Relaxed structures: R-3 Mo3Te4(10-11) on Fm-3m NdSb(100)

2 cells of Mo3Te4(10-11) on 5 of NdSb(100), with [1-210] along [01-3]; the film is strained by +2.6% and −1.8% in the plane and +0.1% along its normal. The learned potential PET-MAD placed the film on the substrate, for up to three pairs of terminations. DFT then relaxed up to 6 Å on each side of the interface, with the rest of the substrate held and the rest of the film rigid, and the same atoms of each slab alone.

The interface (24 Mo, 20 Nd, 20 Sb and 32 Te atoms), relaxed in r2SCAN+rVV10:
96
Lattice="4.5158 9.0317 0 -9.0317 4.5158 0 0 0 38.4" pbc="T T F"
Sb -0.003 0.017 6.868
Sb -4.519 4.532 6.868
Sb -0.003 4.532 6.868
Sb -4.519 9.048 6.868
Sb -0.003 9.048 6.868
Nd -2.258 2.276 7.023
Nd -6.774 6.792 7.023
Nd -2.258 6.792 7.023
Nd 2.258 6.792 7.023
Nd -2.258 11.307 7.023
Nd 0 0.011 10.182
Sb -2.262 2.27 10.199
Nd -4.516 4.527 10.182
Nd 0 4.527 10.182
Sb -6.778 6.786 10.199
Sb -2.262 6.786 10.199
Sb 2.254 6.786 10.199
Nd -4.516 9.043 10.182
Nd 0 9.043 10.182
Sb -2.262 11.302 10.199
Nd -2.292 2.243 13.276
Nd 2.236 6.75 13.331
Sb 4.501 9.008 13.331
Sb -4.548 4.507 13.431
Sb -0.021 4.495 13.351
Nd -6.787 6.741 13.424
Nd -2.274 6.762 13.422
Sb -4.532 8.986 13.408
Sb -0.035 9.007 13.445
Nd -2.283 11.257 13.355
Sb -2.307 2.231 16.287
Sb 2.204 6.675 16.416
Nd -0.02 4.455 16.493
Nd 4.395 8.973 16.471
Sb -2.185 11.218 16.511
Nd -4.555 8.988 16.647
Nd -4.544 4.481 16.689
Sb -6.903 6.654 16.74
Sb -2.184 6.834 16.687
Nd 0.119 8.989 16.78
Te -4.175 11.334 18.927
Te -2.093 4.392 18.996
Te 2.578 9.973 19.433
Te -4.353 7.711 19.629
Mo -8.314 4.916 19.829
Mo -1.661 7.11 19.796
Te -5.672 4.222 19.924
Te 1.05 6.598 19.862
Te -1.048 9.677 20.597
Te 1.241 2.944 20.727
Mo -3.433 5.567 21.049
Mo 3.354 7.871 21.045
Mo -0.754 5.016 21.292
Mo -2.994 11.759 21.301
Mo -0.681 1.282 21.914
Mo -2.952 8.079 21.922
Mo -0.323 7.508 22.137
Mo -7.081 5.238 22.191
Te -2.659 3.356 22.537
Te -4.946 10.155 22.501
Te -4.779 6.463 23.329
Te 1.983 8.721 23.294
Mo -2.098 5.939 23.407
Mo -4.362 12.725 23.416
Te 0.545 5.355 23.664
Te -1.719 12.089 23.688
Te 0.544 1.804 24.312
Te -1.714 8.578 24.312
Te -2.38 4.785 25.999
Te -4.638 11.559 25.999
Te -2.425 1.242 26.644
Te -4.683 8.016 26.644
Mo 0.237 0.647 26.887
Mo -2.021 7.421 26.887
Te -6.116 4.609 26.99
Te 0.657 6.866 26.99
Te 0.854 3.203 27.84
Te -1.404 9.977 27.84
Mo -3.813 5.873 28.117
Mo 2.96 8.131 28.117
Mo -1.127 5.254 28.384
Mo -3.385 12.028 28.384
Mo -1.096 1.571 28.998
Mo -3.354 8.344 28.998
Mo -7.497 5.469 29.297
Mo -0.724 7.727 29.297
Te -3.095 3.604 29.588
Te -5.353 10.377 29.588
Mo -2.482 6.156 30.44
Mo -4.74 12.93 30.44
Te -5.179 6.729 30.457
Te 1.595 8.987 30.457
Te 0.145 5.551 30.788
Te -2.113 12.325 30.788
Te 0.091 1.904 31.436
Te -2.167 8.678 31.436

The strained slab of R-3 Mo3Te4(10-11) alone (24 Mo and 32 Te atoms), relaxed in r2SCAN+rVV10:
56
Lattice="4.5158 9.0317 0 -9.0317 4.5158 0 0 0 25.6" pbc="T T F"
Te -2.102 4.499 6.528
Te -4.36 11.273 6.528
Te -4.321 7.672 7.143
Te 2.452 9.93 7.143
Te -5.827 4.242 7.536
Mo -8.511 4.761 7.501
Te 0.946 6.5 7.536
Mo -1.737 7.019 7.5
Te 1.094 2.819 8.294
Te -1.164 9.593 8.294
Mo -3.537 5.497 8.688
Mo 3.237 7.755 8.688
Mo -0.9 4.861 8.958
Mo -3.158 11.635 8.958
Mo -0.832 1.209 9.567
Mo -3.09 7.982 9.567
Mo -7.198 5.124 9.823
Mo -0.424 7.382 9.824
Te -2.798 3.264 10.137
Te -5.056 10.038 10.137
Te -4.907 6.388 10.95
Te 1.866 8.646 10.95
Mo -2.227 5.85 11.069
Mo -4.485 12.623 11.069
Te 0.443 5.238 11.297
Te -1.815 12.012 11.297
Te 0.414 1.71 11.946
Te -1.843 8.484 11.946
Te -2.51 4.691 13.633
Te -4.768 11.464 13.633
Te -4.813 7.922 14.279
Te 1.961 10.18 14.279
Mo 0.107 0.553 14.521
Mo -2.151 7.327 14.521
Te -6.246 4.514 14.624
Te 0.527 6.772 14.624
Te 0.725 3.109 15.475
Te -1.533 9.883 15.475
Mo -3.943 5.779 15.752
Mo 2.83 8.037 15.752
Mo -1.257 5.16 16.018
Mo -3.515 11.934 16.018
Mo -1.226 1.477 16.632
Mo -3.484 8.25 16.632
Mo -7.627 5.375 16.931
Mo -0.853 7.633 16.931
Te -3.225 3.509 17.222
Te -5.483 10.283 17.222
Mo -2.612 6.062 18.074
Te -5.308 6.635 18.091
Te 1.465 8.892 18.091
Mo -4.87 12.836 18.074
Te 0.015 5.457 18.423
Te -2.243 12.231 18.423
Te -0.039 1.81 19.07
Te -2.297 8.584 19.07
